Relaxed structures from a DFT study of S substituting for Ni at the coincidence interface of Pnma NiSi(010) with two sheets of graphene

They can include metastable forms and reference structures, such as a clean host or a free molecule. Learned potentials proposed many of the starting structures, and made any amorphous part.

A periodic cell (C84Ni65Si65), relaxed in r2SCAN+rVV10 with the first 58 atoms held:
214
Lattice="5.0979 5.5565 0 -10.1958 11.1131 0 0.3987 -1.5391 21.9629" pbc="T T T"
C 0.135 -0.316 16.065
C -0.919 0.656 16.063
C 1.834 1.535 16.065
C -0.594 2.065 16.065
C 0.781 2.507 16.068
C -3.021 2.595 16.069
C -1.647 3.036 16.068
C 3.533 3.387 16.069
C 1.106 3.917 16.067
C -1.322 4.446 16.077
C 2.48 4.359 16.07
C 0.053 4.889 16.073
C -3.749 4.976 16.093
C -2.375 5.417 16.093
C 2.805 5.77 16.07
C -4.802 5.947 16.101
C 0.378 6.3 16.075
C 1.752 6.742 16.068
C -2.049 6.828 16.102
C -0.675 7.27 16.094
C -4.477 7.357 16.11
C -3.103 7.799 16.105
C -6.905 7.886 16.104
C -5.531 8.328 16.111
C -0.35 8.68 16.095
C -7.959 8.858 16.09
C 1.024 9.122 16.084
C -2.778 9.209 16.11
C -5.206 9.739 16.106
C -1.403 9.651 16.106
C -3.831 10.181 16.111
C -7.634 10.268 16.077
C -6.26 10.71 16.086
C -1.078 11.061 16.106
C -8.687 11.239 16.065
C -3.506 11.59 16.111
C -2.132 12.033 16.112
C -5.935 12.12 16.08
C -4.56 12.562 16.097
C -6.988 13.09 16.068
C -4.235 13.972 16.084
C -5.289 14.943 16.072
Si -0.189 -0.457 19.531
Si -2.741 3.088 19.543
Si 2.358 3.109 19.535
Si -5.304 5.098 19.546
Si -0.199 5.089 19.543
Si -2.754 8.647 19.548
Si -7.851 8.66 19.534
Si -5.306 10.656 19.54
Ni 0.627 1.664 19.604
Ni -1.927 6.532 19.612
Ni 3.173 6.527 19.611
Ni -4.482 7.213 19.619
Ni 0.625 7.204 19.621
Ni -7.029 12.102 19.615
Ni -1.935 12.096 19.614
Ni -4.481 12.772 19.607
Si -5.721 6.564 0.842
Si -3.168 10.256 0.842
Si -5.724 12.136 0.839
Si -0.612 1.014 0.86
Ni -2.298 2.511 0.889
Ni 0.251 3.207 0.89
Si -3.165 4.699 0.853
Si 1.93 4.717 0.858
Si -0.617 6.553 0.857
Ni -7.401 8.077 0.88
Ni -2.3 8.062 0.876
Ni 0.253 8.749 0.878
Ni -4.851 8.755 0.873
Si -8.271 10.278 0.854
Ni -7.401 13.639 0.885
Ni -4.85 14.326 0.882
Si 1.202 1.943 2.547
Si -1.344 3.786 2.542
Ni -4.766 5.287 2.518
Ni 0.338 5.294 2.545
Ni -2.215 5.965 2.534
Ni 2.892 5.981 2.541
Si -3.904 7.465 2.512
Si 1.2 7.477 2.535
Si -1.352 9.336 2.523
Si -6.452 9.366 2.517
Ni -9.856 10.87 2.542
Ni -4.762 10.862 2.503
Ni -2.215 11.53 2.515
Ni -7.308 11.55 2.527
Si -3.899 13.042 2.518
Si -6.449 14.917 2.533
Si -0.612 1.019 4.217
Ni -2.298 2.516 4.198
Ni 0.256 3.203 4.22
Si -3.182 4.698 4.199
Si 1.947 4.716 4.216
Si -5.719 6.558 4.182
Si -0.629 6.558 4.201
Ni -7.398 8.088 4.161
Ni -2.321 8.061 4.175
Ni -4.854 8.749 4.158
Ni 0.238 8.748 4.187
Si -8.256 10.291 4.203
Si -3.181 10.25 4.16
Si -5.7 12.138 4.182
Ni -7.388 13.65 4.204
Ni -4.843 14.331 4.168
Ni 0.337 5.278 5.843
Ni -2.248 5.966 5.842
Si -1.383 9.338 5.841
Si -6.412 9.381 5.809
Ni -4.744 10.865 5.849
Ni -2.231 11.525 5.785
Si -3.895 13.066 5.848
Si 1.228 1.954 5.908
Si -1.364 3.782 5.896
Si 3.793 3.785 5.891
Ni -4.794 5.293 5.865
Ni 2.889 5.987 5.891
Si -3.954 7.476 5.863
Si 1.22 7.489 5.856
Ni -9.854 10.88 5.861
Ni -7.274 11.575 5.856
Ni -2.363 8.033 7.442
Ni -7.39 8.135 7.384
Ni 0.23 8.761 7.439
Si -5.897 6.505 7.549
Si -0.623 6.578 7.468
Si -3.19 10.188 7.463
Si -8.215 10.277 7.5
Si -5.624 12.127 7.542
Ni -4.794 14.339 7.502
Si -0.635 1.03 7.565
Ni 2.863 2.532 7.568
Ni -2.323 2.583 7.595
Ni 0.256 3.184 7.575
Si 1.922 4.695 7.555
Si -3.227 4.781 7.599
Ni -4.899 8.686 7.583
Ni 0.356 5.326 9.045
Ni 0.433 -0.252 9.051
Si 1.258 1.825 9.138
Si -1.393 3.965 9.136
Ni -4.989 5.205 9.058
Ni 2.854 6.041 9.055
Ni -2.135 6.145 9.112
Ni -4.649 10.858 9.14
Ni -7.208 11.485 9.08
Si 3.73 3.999 9.168
Si -4.04 7.305 9.201
Si 1.08 7.465 9.202
Si -6.571 9.306 9.311
Si -1.146 8.582 9.362
Si -3.279 13.124 9.408
Si -2.192 10.922 9.482
Ni -5.495 13.186 9.57
Ni -4.728 8.912 10.569
C -4.229 8.64 12.643
C 0.054 -0.436 12.684
C 0.381 0.973 12.68
C 1.755 1.416 12.678
C -0.672 1.944 12.679
C 2.079 2.826 12.675
C 3.452 3.271 12.678
C -0.347 3.354 12.683
C 1.026 3.797 12.677
C -2.774 3.881 12.701
C -1.4 4.325 12.696
C 3.778 4.679 12.682
C -3.827 4.851 12.712
C 1.351 5.207 12.68
C 2.725 5.65 12.678
C -1.076 5.734 12.7
C 0.298 6.177 12.695
C -3.502 6.258 12.71
C -2.129 6.704 12.702
C -5.934 6.789 12.741
C 3.052 7.058 12.681
C -4.56 7.222 12.699
C 0.625 7.586 12.707
C -6.988 7.764 12.746
C 1.999 8.029 12.696
C -1.801 8.115 12.712
C -0.427 8.557 12.721
C -2.847 9.089 12.698
C -6.671 9.174 12.712
C -5.292 9.623 12.654
C -9.09 9.706 12.701
C -0.103 9.967 12.724
C -7.716 10.147 12.703
C -2.531 10.499 12.732
C -1.157 10.939 12.742
C -4.959 11.036 12.69
C -3.586 11.473 12.733
C -7.388 11.558 12.679
C -6.014 12.002 12.68
C -3.262 12.88 12.741
C -5.689 13.413 12.678
C -4.315 13.855 12.712
Si -3.483 5.944 21.146
Si -6.041 7.803 21.149
Si -0.934 7.793 21.15
Si -3.487 11.514 21.15
Si 1.61 0.407 21.153
Si -0.928 2.229 21.152
Ni -4.37 3.762 21.157
Ni 0.73 3.763 21.16
Ni -1.819 4.417 21.163
Ni 3.285 4.428 21.163
Si 1.619 5.943 21.153
Ni -9.469 9.333 21.16
Ni -4.378 9.328 21.157
Ni -6.925 9.988 21.156
Ni -1.826 9.981 21.158
Si -6.031 13.359 21.152

A periodic cell (C84Ni64SSi65), relaxed in r2SCAN+rVV10 with the first 58 atoms held:
214
Lattice="5.0979 5.5565 0 -10.1958 11.1131 0 0.3987 -1.5391 21.9629" pbc="T T T"
C 0.135 -0.316 16.065
C -0.919 0.656 16.063
C 1.834 1.535 16.065
C -0.594 2.065 16.065
C 0.781 2.507 16.068
C -3.021 2.595 16.069
C -1.647 3.036 16.068
C 3.533 3.387 16.069
C 1.106 3.917 16.067
C -1.322 4.446 16.077
C 2.48 4.359 16.07
C 0.053 4.889 16.073
C -3.749 4.976 16.093
C -2.375 5.417 16.093
C 2.805 5.77 16.07
C -4.802 5.947 16.101
C 0.378 6.3 16.075
C 1.752 6.742 16.068
C -2.049 6.828 16.102
C -0.675 7.27 16.094
C -4.477 7.357 16.11
C -3.103 7.799 16.105
C -6.905 7.886 16.104
C -5.531 8.328 16.111
C -0.35 8.68 16.095
C -7.959 8.858 16.09
C 1.024 9.122 16.084
C -2.778 9.209 16.11
C -5.206 9.739 16.106
C -1.403 9.651 16.106
C -3.831 10.181 16.111
C -7.634 10.268 16.077
C -6.26 10.71 16.086
C -1.078 11.061 16.106
C -8.687 11.239 16.065
C -3.506 11.59 16.111
C -2.132 12.033 16.112
C -5.935 12.12 16.08
C -4.56 12.562 16.097
C -6.988 13.09 16.068
C -4.235 13.972 16.084
C -5.289 14.943 16.072
Si -0.189 -0.457 19.531
Si -2.741 3.088 19.543
Si 2.358 3.109 19.535
Si -5.304 5.098 19.546
Si -0.199 5.089 19.543
Si -2.754 8.647 19.548
Si -7.851 8.66 19.534
Si -5.306 10.656 19.54
Ni 0.627 1.664 19.604
Ni -1.927 6.532 19.612
Ni 3.173 6.527 19.611
Ni -4.482 7.213 19.619
Ni 0.625 7.204 19.621
Ni -7.029 12.102 19.615
Ni -1.935 12.096 19.614
Ni -4.481 12.772 19.607
Si -0.621 1.019 0.845
Si -3.173 4.7 0.844
Si 1.922 4.709 0.848
Si -5.713 6.555 0.842
Si -0.619 6.553 0.845
Si -3.168 10.247 0.829
Si -8.268 10.264 0.835
Si -5.722 12.133 0.828
Ni -2.307 2.511 0.885
Ni 0.242 3.207 0.878
Ni -7.397 8.069 0.871
Ni -2.302 8.058 0.863
Ni -4.85 8.749 0.867
Ni 0.249 8.748 0.883
Ni -7.406 13.632 0.871
Ni -4.851 14.319 0.864
Si 1.193 1.935 2.526
Si -1.356 3.789 2.533
Ni -4.761 5.286 2.529
Ni 0.327 5.291 2.532
Ni -2.215 5.966 2.515
Ni 2.88 5.977 2.523
Si -3.897 7.463 2.506
Si 1.187 7.471 2.532
Si -1.355 9.334 2.515
Si -6.448 9.363 2.501
Ni -9.862 10.861 2.504
Ni -4.761 10.854 2.492
Ni -7.311 11.543 2.499
Ni -2.217 11.524 2.497
Si -3.903 13.034 2.499
Si -6.452 14.914 2.508
Ni -7.403 8.083 4.132
Si -3.182 10.242 4.146
Ni -4.847 14.325 4.142
Si -0.619 1.006 4.178
Ni -2.308 2.518 4.182
Ni 0.237 3.194 4.202
Si -3.161 4.716 4.214
Si 1.925 4.691 4.182
Si -0.656 6.538 4.205
Si -5.725 6.563 4.162
Ni -2.319 8.056 4.176
Ni -4.85 8.745 4.152
Ni 0.238 8.748 4.17
Si -8.256 10.282 4.165
Si -5.706 12.133 4.156
Ni -7.392 13.632 4.16
Si 1.243 1.922 5.838
Ni -4.785 5.282 5.796
Ni 0.316 5.271 5.849
Ni 2.87 5.956 5.813
Si 1.186 7.472 5.813
Si -6.421 9.386 5.776
Ni -9.843 10.838 5.801
Ni -4.765 10.882 5.831
Ni -2.267 11.537 5.755
Ni -7.279 11.57 5.837
Si -3.916 13.085 5.839
Si -1.399 3.79 5.892
Si 3.767 3.769 5.857
Si -3.908 7.479 5.86
Si -1.369 9.33 5.851
Ni -2.245 5.943 5.96
Si -5.864 6.572 7.325
Si -0.634 0.969 7.443
Ni -2.356 2.478 7.437
Ni 0.26 3.144 7.427
Ni -7.414 8.176 7.363
Si 1.919 4.76 7.534
Si -0.63 6.611 7.456
Ni -2.343 8.05 7.542
Ni -4.877 8.754 7.516
Ni 0.276 8.769 7.47
Si -3.157 10.229 7.451
Si -8.238 10.302 7.51
Si -5.679 12.164 7.52
Ni -4.822 14.357 7.499
Ni 2.819 2.587 7.585
Si -3.08 4.713 7.79
Ni 0.241 5.221 8.942
Ni -5.044 5.253 8.882
Ni 0.393 -0.228 9.037
Si -3.911 7.203 8.989
Ni 2.896 6.201 9.14
Ni -4.572 10.97 9.087
Ni -7.281 11.564 9.085
Si 1.18 1.895 9.189
Si 3.673 4.073 9.173
Si -6.395 9.54 9.19
Si 0.929 7.338 9.258
Si -3.444 13.069 9.284
Si -1.068 2.715 9.376
Ni -6.24 7.349 9.444
Si -1.075 8.754 9.396
Si -2.21 10.877 9.607
Ni -5.597 13.25 9.577
S -1.768 4.761 9.759
C 0.166 -0.248 12.709
C 0.49 1.161 12.724
C 1.865 1.604 12.712
C 2.189 3.014 12.716
C 3.563 3.458 12.706
C 1.137 3.986 12.742
C 3.888 4.866 12.717
C 2.836 5.838 12.74
C -6.548 9.364 12.738
C -5.173 9.806 12.746
C -8.976 9.893 12.707
C -7.601 10.335 12.715
C -4.849 11.216 12.737
C -7.278 11.745 12.705
C -5.902 12.187 12.705
C -3.15 13.068 12.747
C -5.578 13.598 12.696
C -4.202 14.041 12.716
C -1.938 1.69 12.763
C -0.562 2.132 12.754
C -2.99 2.663 12.788
C -0.238 3.543 12.771
C -2.665 4.072 12.806
C -1.29 4.514 12.805
C -3.716 5.043 12.795
C 1.461 5.395 12.754
C -0.965 5.924 12.8
C 0.409 6.367 12.783
C -3.392 6.453 12.787
C -2.018 6.895 12.794
C -5.819 6.983 12.772
C -4.444 7.425 12.775
C 0.733 7.777 12.791
C -6.872 7.955 12.755
C -1.694 8.305 12.795
C -0.319 8.748 12.798
C -4.12 8.834 12.77
C -2.747 9.275 12.789
C 0.006 10.158 12.792
C -2.422 10.687 12.78
C -1.045 11.13 12.787
C -3.476 11.66 12.762
Si 1.607 0.403 21.147
Si -0.932 2.231 21.148
Ni -4.37 3.759 21.148
Si -3.485 5.94 21.139
Si -6.039 7.801 21.146
Si -0.931 7.792 21.147
Ni -6.925 9.988 21.15
Si -3.486 11.507 21.141
Si -6.035 13.361 21.146
Ni 0.727 3.762 21.152
Ni -1.821 4.417 21.155
Ni 3.28 4.428 21.163
Si 1.615 5.946 21.153
Ni -9.472 9.331 21.155
Ni -4.377 9.324 21.15
Ni -1.822 9.979 21.155

A periodic cell (C84Ni64SSi65), relaxed in r2SCAN+rVV10 with the first 58 atoms held:
214
Lattice="5.0979 5.5565 0 -10.1958 11.1131 0 0.3987 -1.5391 21.9629" pbc="T T T"
C 0.135 -0.316 16.065
C -0.919 0.656 16.063
C 1.834 1.535 16.065
C -0.594 2.065 16.065
C 0.781 2.507 16.068
C -3.021 2.595 16.069
C -1.647 3.036 16.068
C 3.533 3.387 16.069
C 1.106 3.917 16.067
C -1.322 4.446 16.077
C 2.48 4.359 16.07
C 0.053 4.889 16.073
C -3.749 4.976 16.093
C -2.375 5.417 16.093
C 2.805 5.77 16.07
C -4.802 5.947 16.101
C 0.378 6.3 16.075
C 1.752 6.742 16.068
C -2.049 6.828 16.102
C -0.675 7.27 16.094
C -4.477 7.357 16.11
C -3.103 7.799 16.105
C -6.905 7.886 16.104
C -5.531 8.328 16.111
C -0.35 8.68 16.095
C -7.959 8.858 16.09
C 1.024 9.122 16.084
C -2.778 9.209 16.11
C -5.206 9.739 16.106
C -1.403 9.651 16.106
C -3.831 10.181 16.111
C -7.634 10.268 16.077
C -6.26 10.71 16.086
C -1.078 11.061 16.106
C -8.687 11.239 16.065
C -3.506 11.59 16.111
C -2.132 12.033 16.112
C -5.935 12.12 16.08
C -4.56 12.562 16.097
C -6.988 13.09 16.068
C -4.235 13.972 16.084
C -5.289 14.943 16.072
Si -0.189 -0.457 19.531
Si -2.741 3.088 19.543
Si 2.358 3.109 19.535
Si -5.304 5.098 19.546
Si -0.199 5.089 19.543
Si -2.754 8.647 19.548
Si -7.851 8.66 19.534
Si -5.306 10.656 19.54
Ni 0.627 1.664 19.604
Ni -1.927 6.532 19.612
Ni 3.173 6.527 19.611
Ni -4.482 7.213 19.619
Ni 0.625 7.204 19.621
Ni -7.029 12.102 19.615
Ni -1.935 12.096 19.614
Ni -4.481 12.772 19.607
Si -0.606 1.017 0.846
Si -3.168 4.69 0.836
Si -5.728 6.561 0.831
Si -0.612 6.556 0.846
Si -3.177 10.249 0.828
Si -8.271 10.275 0.843
Si -5.73 12.135 0.834
Ni -2.294 2.509 0.877
Ni 0.256 3.208 0.887
Si 1.934 4.719 0.858
Ni -7.407 8.075 0.875
Ni -2.305 8.058 0.861
Ni 0.249 8.748 0.863
Ni -4.86 8.753 0.861
Ni -7.402 13.64 0.885
Ni -4.852 14.325 0.868
Si 1.201 1.944 2.546
Si -1.338 3.785 2.528
Ni -4.772 5.28 2.499
Ni 0.34 5.295 2.535
Ni -2.221 5.966 2.497
Ni 2.904 5.984 2.532
Si -3.918 7.457 2.49
Si 1.206 7.48 2.519
Si -1.358 9.335 2.501
Si -6.463 9.368 2.507
Ni -9.849 10.87 2.518
Ni -4.774 10.859 2.498
Ni -7.314 11.548 2.525
Ni -2.228 11.522 2.496
Si -3.91 13.039 2.505
Si -6.436 14.918 2.526
Ni -2.338 8.05 4.139
Ni -7.412 8.081 4.136
Ni -4.872 8.736 4.144
Si -3.191 10.227 4.135
Si -0.576 1.004 4.223
Ni -2.286 2.512 4.173
Ni 0.261 3.204 4.215
Si -3.17 4.689 4.157
Si 1.957 4.726 4.194
Si -5.737 6.55 4.151
Si -0.64 6.585 4.153
Ni 0.236 8.752 4.161
Si -8.285 10.304 4.215
Si -5.716 12.132 4.177
Ni -7.381 13.66 4.202
Ni -4.839 14.33 4.165
Ni -4.787 5.253 5.801
Ni 0.309 5.312 5.751
Ni -2.257 5.957 5.82
Ni 2.915 6.033 5.822
Si -3.952 7.46 5.837
Si 1.231 7.504 5.843
Si -1.388 9.293 5.819
Si -6.427 9.356 5.797
Ni -4.761 10.844 5.823
Ni -2.25 11.488 5.758
Si -3.899 13.043 5.83
Si 1.216 1.939 5.892
Si -1.407 3.788 5.865
Si 3.82 3.831 5.863
Ni -7.286 11.571 5.86
Ni -9.844 10.916 5.986
Ni 0.234 3.276 7.386
Si 1.915 4.754 7.389
Si -5.875 6.457 7.406
Si -0.613 6.519 7.449
Ni -7.413 8.103 7.377
Ni 0.221 8.747 7.439
Si -3.18 10.17 7.439
Ni 2.849 2.574 7.47
Ni -2.365 8.009 7.454
Si -8.23 10.232 7.487
Si -5.662 12.12 7.511
Ni -4.799 14.316 7.51
Ni -2.297 2.592 7.63
Si -3.243 4.796 7.602
Ni -4.886 8.662 7.571
Si -0.472 1.074 7.803
Ni -5.07 5.167 9.03
Ni 2.799 6.041 8.953
Ni -7.298 11.513 9.009
Si -1.43 3.971 9.148
Si 3.841 4.102 9.056
Ni 0.404 5.177 9.09
Ni -2.089 6.159 9.132
Ni -4.581 10.884 9.091
Si -4.024 7.219 9.156
Si 1.022 7.397 9.177
Si -6.439 9.491 9.169
Si -3.512 12.967 9.268
Si 1.544 3.101 9.375
Si -1.125 8.526 9.393
Ni -6.314 7.29 9.494
Si -2.236 10.764 9.602
Ni -5.66 13.216 9.559
S 0.904 1.02 9.725
C -1.925 1.578 12.74
C 3.576 3.344 12.745
C -2.653 3.96 12.741
C -1.278 4.402 12.746
C 3.901 4.753 12.745
C -3.705 4.931 12.749
C 1.473 5.283 12.74
C 2.847 5.725 12.736
C -0.954 5.811 12.745
C 0.42 6.254 12.741
C 0.745 7.664 12.743
C 2.12 8.106 12.738
C -5.891 12.075 12.742
C -5.566 13.486 12.736
C -4.19 13.929 12.748
C 0.178 -0.361 12.763
C 0.502 1.049 12.782
C 1.877 1.491 12.775
C -0.55 2.02 12.762
C 2.201 2.901 12.757
C -0.226 3.43 12.755
C 1.148 3.873 12.754
C -3.381 6.34 12.758
C -2.006 6.782 12.754
C -5.807 6.87 12.77
C -4.433 7.312 12.767
C -6.861 7.843 12.764
C -1.682 8.193 12.764
C -0.307 8.635 12.758
C -4.109 8.722 12.766
C -2.735 9.163 12.774
C -6.536 9.252 12.757
C -5.161 9.694 12.758
C -8.965 9.781 12.753
C 0.018 10.046 12.759
C -7.59 10.223 12.754
C -2.41 10.575 12.775
C -1.034 11.017 12.775
C -4.837 11.104 12.755
C -3.464 11.548 12.772
C -7.266 11.633 12.755
C -3.139 12.956 12.764
Si -0.925 2.232 21.147
Ni -4.372 3.759 21.149
Si -3.486 5.939 21.138
Si 1.621 5.94 21.147
Si -6.044 7.803 21.146
Si -0.937 7.795 21.143
Ni -9.469 9.332 21.15
Si -3.49 11.511 21.144
Si -6.034 13.361 21.148
Si 1.612 0.409 21.151
Ni 0.733 3.762 21.157
Ni -1.819 4.417 21.159
Ni 3.287 4.427 21.16
Ni -4.382 9.327 21.154
Ni -6.925 9.989 21.151
Ni -1.83 9.982 21.152

A periodic cell (C84Ni64SSi65), relaxed in r2SCAN+rVV10 with the first 58 atoms held:
214
Lattice="5.0979 5.5565 0 -10.1958 11.1131 0 0.3987 -1.5391 21.9629" pbc="T T T"
C 0.135 -0.316 16.065
C -0.919 0.656 16.063
C 1.834 1.535 16.065
C -0.594 2.065 16.065
C 0.781 2.507 16.068
C -3.021 2.595 16.069
C -1.647 3.036 16.068
C 3.533 3.387 16.069
C 1.106 3.917 16.067
C -1.322 4.446 16.077
C 2.48 4.359 16.07
C 0.053 4.889 16.073
C -3.749 4.976 16.093
C -2.375 5.417 16.093
C 2.805 5.77 16.07
C -4.802 5.947 16.101
C 0.378 6.3 16.075
C 1.752 6.742 16.068
C -2.049 6.828 16.102
C -0.675 7.27 16.094
C -4.477 7.357 16.11
C -3.103 7.799 16.105
C -6.905 7.886 16.104
C -5.531 8.328 16.111
C -0.35 8.68 16.095
C -7.959 8.858 16.09
C 1.024 9.122 16.084
C -2.778 9.209 16.11
C -5.206 9.739 16.106
C -1.403 9.651 16.106
C -3.831 10.181 16.111
C -7.634 10.268 16.077
C -6.26 10.71 16.086
C -1.078 11.061 16.106
C -8.687 11.239 16.065
C -3.506 11.59 16.111
C -2.132 12.033 16.112
C -5.935 12.12 16.08
C -4.56 12.562 16.097
C -6.988 13.09 16.068
C -4.235 13.972 16.084
C -5.289 14.943 16.072
Si -0.189 -0.457 19.531
Si -2.741 3.088 19.543
Si 2.358 3.109 19.535
Si -5.304 5.098 19.546
Si -0.199 5.089 19.543
Si -2.754 8.647 19.548
Si -7.851 8.66 19.534
Si -5.306 10.656 19.54
Ni 0.627 1.664 19.604
Ni -1.927 6.532 19.612
Ni 3.173 6.527 19.611
Ni -4.482 7.213 19.619
Ni 0.625 7.204 19.621
Ni -7.029 12.102 19.615
Ni -1.935 12.096 19.614
Ni -4.481 12.772 19.607
Si -0.613 1.015 0.85
Si -3.165 4.694 0.84
Si 1.939 4.718 0.849
Si -5.729 6.563 0.832
Si -0.618 6.557 0.839
Si -8.277 10.278 0.843
Si -3.181 10.25 0.827
Si -5.73 12.136 0.831
Ni -2.296 2.508 0.878
Ni 0.255 3.208 0.874
Ni -7.411 8.076 0.871
Ni -2.306 8.058 0.858
Ni 0.251 8.748 0.876
Ni -4.861 8.754 0.863
Ni -7.403 13.64 0.875
Ni -4.856 14.327 0.867
Si 1.203 1.948 2.531
Si -1.343 3.787 2.521
Ni -4.771 5.28 2.501
Ni 0.341 5.291 2.512
Ni -2.212 5.963 2.509
Ni 2.897 5.981 2.541
Si -3.91 7.454 2.488
Si 1.203 7.465 2.516
Si -1.366 9.338 2.498
Si -6.466 9.372 2.499
Ni -9.86 10.873 2.529
Ni -4.777 10.864 2.499
Ni -2.235 11.527 2.489
Ni -7.318 11.552 2.517
Si -3.921 13.047 2.507
Si -6.449 14.918 2.525
Si -5.748 6.565 4.132
Ni -2.324 8.039 4.136
Ni -7.422 8.086 4.125
Ni -4.871 8.74 4.128
Ni 0.235 8.738 4.138
Si -3.185 10.222 4.126
Si -0.593 1.028 4.209
Ni -2.291 2.518 4.181
Ni 0.256 3.217 4.19
Si -3.167 4.685 4.164
Si 1.93 4.729 4.21
Si -0.625 6.542 4.186
Si -8.271 10.295 4.196
Si -5.722 12.151 4.165
Ni -7.396 13.663 4.201
Ni -4.857 14.343 4.176
Ni -2.261 11.499 5.743
Ni -4.814 5.249 5.751
Ni -2.248 5.956 5.825
Si -3.942 7.449 5.81
Si 1.193 7.505 5.83
Si -1.401 9.28 5.819
Si -6.43 9.367 5.778
Ni -4.764 10.862 5.793
Ni -7.288 11.574 5.847
Si -3.902 13.061 5.832
Si 1.233 1.989 5.898
Si -1.349 3.787 5.877
Si 3.777 3.814 5.894
Ni 0.328 5.295 5.872
Ni 2.888 6.022 5.85
Ni -9.85 10.899 5.885
Si -5.881 6.437 7.392
Ni -7.393 8.101 7.363
Ni 0.19 8.743 7.428
Si -3.197 10.182 7.415
Si -0.622 1.104 7.513
Si -3.315 4.787 7.516
Ni -2.381 8.015 7.472
Ni -4.889 8.669 7.486
Si -8.185 10.226 7.482
Si -5.653 12.144 7.491
Ni -4.801 14.329 7.513
Ni -2.339 2.616 7.559
Ni 2.842 2.567 7.571
Ni 0.276 3.246 7.554
Si 1.899 4.823 7.553
Si -0.624 6.487 7.558
Ni 0.427 -0.238 8.951
Ni -5.069 5.154 9.027
Ni 2.929 6.112 9.031
Si 1.276 1.785 9.137
Si 3.724 4.047 9.133
Ni -2.243 6.091 9.059
Si -4.101 7.271 9.137
Si 1.07 7.328 9.138
Ni -4.616 10.894 9.069
Ni -7.213 11.463 9.055
Si -1.618 3.942 9.213
Si -6.382 9.418 9.215
Si -3.501 12.953 9.238
Si -1.077 8.448 9.418
Ni -6.351 7.231 9.51
Si -2.243 10.706 9.575
Ni -5.64 13.196 9.581
S 0.409 3.643 9.901
C 0.211 -0.34 12.729
C 1.91 1.513 12.745
C 3.608 3.366 12.736
C 3.934 4.775 12.745
C -6.504 9.273 12.741
C -5.129 9.715 12.747
C -8.932 9.802 12.719
C -7.557 10.244 12.724
C -4.804 11.124 12.74
C -7.233 11.654 12.723
C -5.858 12.095 12.719
C -3.106 12.977 12.748
C -5.533 13.507 12.711
C -4.157 13.949 12.723
C 0.535 1.07 12.751
C -1.892 1.599 12.767
C -0.517 2.041 12.785
C -2.945 2.57 12.772
C 2.234 2.923 12.768
C -0.193 3.451 12.821
C 1.183 3.894 12.812
C -2.62 3.98 12.775
C -1.245 4.422 12.799
C -3.672 4.952 12.767
C 1.507 5.303 12.787
C 2.881 5.746 12.761
C -0.92 5.832 12.782
C 0.454 6.274 12.78
C -3.348 6.361 12.771
C -1.973 6.803 12.774
C -5.775 6.891 12.767
C -4.4 7.333 12.768
C 0.779 7.685 12.773
C -6.828 7.863 12.753
C -1.649 8.213 12.777
C -4.076 8.743 12.763
C -0.274 8.656 12.775
C -2.702 9.184 12.777
C 0.051 10.066 12.769
C -2.378 10.595 12.773
C -1.001 11.038 12.777
C -3.431 11.568 12.761
Si 1.61 0.403 21.145
Si -0.929 2.232 21.145
Si -3.487 5.94 21.139
Si -6.044 7.804 21.144
Si -0.933 7.794 21.144
Ni -6.926 9.989 21.149
Si -3.491 11.511 21.142
Si -6.034 13.363 21.145
Ni -4.372 3.76 21.154
Ni 0.731 3.762 21.153
Ni -1.821 4.418 21.153
Ni 3.286 4.43 21.157
Si 1.619 5.943 21.15
Ni -9.47 9.331 21.155
Ni -4.381 9.326 21.152
Ni -1.829 9.981 21.152
